Relaxed surfaces of GdNi2Ga (Pmma)

Miller indices refer to the conventional cell with roughly a = 5.0 Å, b = 4.0 Å, c = 6.6 Å. A slab's termination, or an adsorbate's site, needn't be the most stable one. Unless it was free, the lattice is the bulk crystal's, which may come from another functional.

A (001) slab with OH added as an adsorbate (Ga16Gd16HNi32O), relaxed in r2SCAN with the first 32 atoms held:
66
Lattice="5.0208 7.9007 0 -5.0208 7.9007 0 0 0 26.2773" pbc="T T F"
Ga -1.255 1.975 6.497
Ga -1.255 5.926 6.497
Ga 3.766 5.926 6.497
Ga -1.255 9.876 6.497
Gd 1.255 3.95 6.675
Gd -3.766 7.901 6.675
Gd 1.255 7.901 6.675
Gd 1.255 11.851 6.675
Ni -1.255 3.95 7.872
Ni -1.255 7.901 7.872
Ni 3.766 7.901 7.872
Ni -1.255 11.851 7.872
Ni 0.04 1.975 8.556
Ni -2.55 5.926 8.556
Ni 0.04 5.926 8.556
Ni 2.471 5.926 8.556
Ni -2.55 9.876 8.556
Ni 0.04 9.876 8.556
Ni 2.471 9.876 8.556
Ni 0.04 13.826 8.556
Ni 1.255 3.95 9.427
Ni -3.766 7.901 9.427
Ni 1.255 7.901 9.427
Ni 1.255 11.851 9.427
Gd -1.255 3.95 10.548
Gd -1.255 7.901 10.548
Gd 3.766 7.901 10.548
Gd -1.255 11.851 10.548
Ga 1.255 1.975 10.799
Ga -3.766 5.926 10.799
Ga 1.255 5.926 10.799
Ga 1.255 9.876 10.799
Ga -1.253 1.975 12.915
Ga -1.252 5.938 12.985
Ga -1.25 9.876 13.015
Ga -1.252 13.814 12.985
Gd 1.26 3.957 13.238
Gd -3.761 7.894 13.238
Gd 1.256 7.895 13.237
Gd 1.256 11.857 13.237
Ni -1.253 3.948 14.327
Ni 3.768 7.903 14.327
Ni -1.253 7.899 14.402
Ni -1.253 11.853 14.402
Ni -0.037 1.975 15.111
Ni 2.556 9.876 15.117
Ni -2.47 5.919 15.218
Ni -0.033 5.919 15.218
Ni 2.55 5.933 15.218
Ni -2.484 9.876 15.239
Ni -0.033 13.834 15.218
Ni -0.033 9.876 15.26
Ni 1.294 3.946 15.929
Ni -3.727 7.906 15.929
Ni 1.224 7.902 15.926
Ni 1.224 11.851 15.926
Gd -1.252 4.008 17.1
Gd 3.769 7.844 17.1
Ga 1.024 1.975 17.236
Gd -1.255 8.019 17.24
Ga 1.482 9.876 17.23
Gd -1.255 11.734 17.24
Ga -3.76 5.929 17.289
Ga 1.26 5.923 17.289
O -1.358 9.876 18.62
H -1.747 9.876 19.5
